Relaxed structures: Pnma Ir2Si(001) on I-42d ZnCN2(110)

3 cells of Ir2Si(001) on 2 of ZnCN2(110), with [100] along [001]; the film is strained by +3.5% and +3.0% in the plane and −3.5% along its normal. The learned potential PET-MAD placed the film on the substrate, for up to three pairs of terminations. DFT then relaxed up to 6 Å on each side of the interface, with the rest of the substrate held and the rest of the film rigid, and the same atoms of each slab alone.

The interface (24 C, 48 Ir, 48 N, 24 Si and 24 Zn atoms), relaxed in r2SCAN+rVV10:
168
Lattice="5.4492 0 0 0 12.2934 0 0 0 44.8" pbc="T T F"
N 3.701 1.43 6.542
N 0.976 7.576 6.542
C 4.797 1.826 6.769
C 2.072 7.973 6.769
N 0.507 2.255 6.977
N 3.232 8.402 6.977
N 4.515 5.273 7.293
N 1.791 11.42 7.293
Zn 2.042 1.153 7.417
Zn 0.602 4.112 7.357
Zn 4.766 7.299 7.417
Zn 3.327 10.259 7.357
C 3.394 4.938 7.646
C 0.67 11.084 7.646
N 2.289 4.678 8.083
N 5.013 10.825 8.083
N 2.243 1.418 9.472
N 4.968 7.565 9.472
C 3.361 1.137 9.866
C 0.636 7.284 9.866
Zn 2.045 4.971 10.066
Zn 4.769 11.118 10.066
N 4.482 0.795 10.22
N 1.757 6.941 10.22
N 0.428 3.847 10.315
N 3.153 9.993 10.315
Zn 0.665 1.841 10.559
Zn 3.389 7.987 10.559
C 4.77 4.223 10.676
C 2.046 10.37 10.676
N 3.667 4.548 11.079
N 0.943 10.694 11.079
N 0.929 1.615 12.547
N 3.653 7.761 12.547
C 2.043 1.948 12.932
C 4.768 8.095 12.932
Zn 3.406 4.331 13.064
Zn 0.681 10.477 13.064
N 3.158 2.333 13.266
N 0.433 8.48 13.266
N 1.796 5.407 13.421
N 4.52 11.553 13.421
Zn 4.768 1.258 13.623
Zn 2.043 7.404 13.623
C 0.681 5.022 13.755
C 3.406 11.168 13.755
N 5.016 4.688 14.14
N 2.291 10.835 14.14
N 5.016 1.459 15.62
N 2.291 7.606 15.62
C 0.681 1.125 16.005
C 3.406 7.272 16.005
Zn 4.768 4.889 16.138
Zn 2.043 11.036 16.138
N 1.796 0.74 16.339
N 4.52 6.887 16.339
N 3.158 3.813 16.495
N 0.433 9.96 16.495
Zn 3.406 1.816 16.696
Zn 0.681 7.963 16.696
C 2.043 4.198 16.828
C 4.768 10.345 16.828
N 0.929 4.532 17.214
N 3.653 10.679 17.214
N 3.646 1.568 18.693
N 0.881 7.798 18.727
C 4.761 1.898 19.074
C 2.009 8.105 19.091
Zn 0.69 4.286 19.187
Zn 3.394 10.449 19.203
N 0.427 2.281 19.398
N 3.138 8.47 19.394
N 4.578 5.418 19.542
N 1.755 11.503 19.535
Zn 2.031 1.199 19.73
C 3.469 4.975 19.802
Zn 4.73 7.417 19.843
C 0.645 11.156 19.91
N 2.369 4.566 20.139
N 4.977 10.87 20.325
N 2.221 1.285 21.771
N 4.934 7.576 21.867
Zn 2.052 4.872 22.098
C 0.64 7.23 22.107
C 3.311 0.988 22.22
N 0.419 3.742 22.264
N 1.789 6.85 22.285
Zn 4.733 10.933 22.323
N 3.082 9.877 22.488
C 4.812 4.227 22.648
N 4.417 0.641 22.658
Zn 0.617 1.843 22.809
C 1.969 10.104 22.873
N 3.759 4.687 23.068
Zn 3.42 7.731 23.21
N 0.821 10.21 23.352
Ir 4.093 5.684 24.935
Ir 4.275 1.597 24.977
Si 0.591 9.77 25.127
Si 1.229 1.648 25.19
Si 0.996 5.589 25.222
Ir 3.668 9.787 25.191
Ir 2.35 7.578 25.616
Ir 2.434 3.649 25.766
Ir 2.529 12.02 25.835
Ir 5.197 7.702 26.423
Ir 5.31 11.801 26.405
Ir 5.252 3.634 26.462
Si 3.869 1.585 27.262
Si 3.881 5.667 27.274
Ir 1.476 9.761 27.4
Si 3.932 9.766 27.398
Ir 1.461 5.698 27.54
Ir 1.452 1.609 27.566
Ir 3.244 3.631 28.535
Ir 3.213 7.724 28.523
Ir 3.216 11.82 28.526
Si 0.774 3.651 28.728
Si 0.769 7.747 28.677
Si 0.779 11.804 28.682
Ir 4.908 1.568 29.467
Ir 4.912 5.691 29.475
Ir 4.968 9.774 29.484
Ir 2.222 1.585 30.21
Ir 2.222 5.683 30.21
Ir 2.222 9.781 30.21
Si 3.533 3.621 30.942
Si 3.533 7.719 30.942
Si 3.533 11.817 30.942
Ir 0.509 3.632 31.129
Ir 0.509 7.73 31.129
Ir 0.509 11.828 31.129
Ir 4.241 1.574 32.232
Ir 4.241 5.672 32.232
Ir 4.241 9.77 32.232
Si 1.215 1.586 32.418
Si 1.215 5.684 32.418
Si 1.215 9.782 32.418
Ir 2.529 3.62 33.149
Ir 2.529 7.717 33.149
Ir 2.529 11.815 33.149
Ir 5.276 3.624 33.863
Ir 5.276 7.722 33.863
Ir 5.276 11.82 33.863
Si 3.988 1.575 34.652
Si 3.988 5.673 34.652
Si 3.988 9.771 34.652
Ir 1.53 1.574 34.847
Ir 1.53 5.671 34.847
Ir 1.53 9.769 34.847
Ir 3.278 3.622 35.821
Ir 3.278 7.72 35.821
Ir 3.278 11.818 35.821
Si 0.838 3.623 36.025
Si 0.838 7.721 36.025
Si 0.838 11.818 36.025
Ir 4.918 1.573 36.916
Ir 4.918 5.671 36.916
Ir 4.918 9.769 36.916
Ir 2.334 1.572 37.633
Ir 2.334 5.67 37.633
Ir 2.334 9.767 37.633
Si 3.735 3.624 38.163
Si 3.735 7.722 38.163
Si 3.735 11.82 38.163
Ir 0.722 3.62 38.28
Ir 0.722 7.717 38.28
Ir 0.722 11.815 38.28

The strained slab of Pnma Ir2Si(001) alone (48 Ir and 24 Si atoms), relaxed in r2SCAN+rVV10:
72
Lattice="5.4492 0 0 0 12.2934 0 0 0 26.88" pbc="T T F"
Ir 4.053 1.566 6.803
Ir 4.053 5.664 6.803
Ir 4.053 9.762 6.803
Si 1.042 1.567 6.922
Si 1.042 5.665 6.922
Si 1.042 9.762 6.922
Ir 2.349 3.616 7.465
Ir 2.349 7.713 7.465
Ir 2.349 11.811 7.465
Ir 5.178 3.615 8.216
Ir 5.178 7.713 8.216
Ir 5.178 11.81 8.216
Si 3.85 1.567 9.062
Si 3.85 5.665 9.062
Si 3.85 9.762 9.062
Ir 1.419 1.566 9.283
Ir 1.419 5.663 9.283
Ir 1.419 9.761 9.283
Ir 3.179 3.616 10.28
Ir 3.179 7.714 10.28
Ir 3.179 11.811 10.28
Si 0.728 3.614 10.457
Si 0.728 7.712 10.457
Si 0.728 11.81 10.457
Ir 4.871 1.566 11.243
Ir 4.871 5.664 11.243
Ir 4.871 9.762 11.243
Ir 2.167 1.569 11.97
Ir 2.167 5.667 11.97
Ir 2.167 9.765 11.97
Si 3.478 3.605 12.702
Si 3.478 7.703 12.702
Si 3.478 11.8 12.702
Ir 0.455 3.616 12.89
Ir 0.455 7.714 12.89
Ir 0.455 11.812 12.89
Ir 4.186 1.558 13.992
Ir 4.186 5.656 13.992
Ir 4.186 9.754 13.992
Si 1.16 1.57 14.178
Si 1.16 5.668 14.178
Si 1.16 9.765 14.178
Ir 2.474 3.603 14.91
Ir 2.474 7.701 14.91
Ir 2.474 11.799 14.91
Ir 5.221 3.608 15.624
Ir 5.221 7.706 15.624
Ir 5.221 11.804 15.624
Si 3.933 1.559 16.412
Si 3.933 5.657 16.412
Si 3.933 9.754 16.412
Ir 1.476 1.557 16.607
Ir 1.476 5.655 16.607
Ir 1.476 9.753 16.607
Ir 3.223 3.606 17.581
Ir 3.223 7.704 17.581
Ir 3.223 11.802 17.581
Si 0.783 3.607 17.786
Si 0.783 7.704 17.786
Si 0.783 11.802 17.786
Ir 4.863 1.557 18.676
Ir 4.863 5.655 18.676
Ir 4.863 9.752 18.676
Ir 2.279 1.556 19.394
Ir 2.279 5.654 19.394
Ir 2.279 9.751 19.394
Si 3.68 3.608 19.924
Si 3.68 7.706 19.924
Si 3.68 11.803 19.924
Ir 0.667 3.603 20.04
Ir 0.667 7.701 20.04
Ir 0.667 11.799 20.04
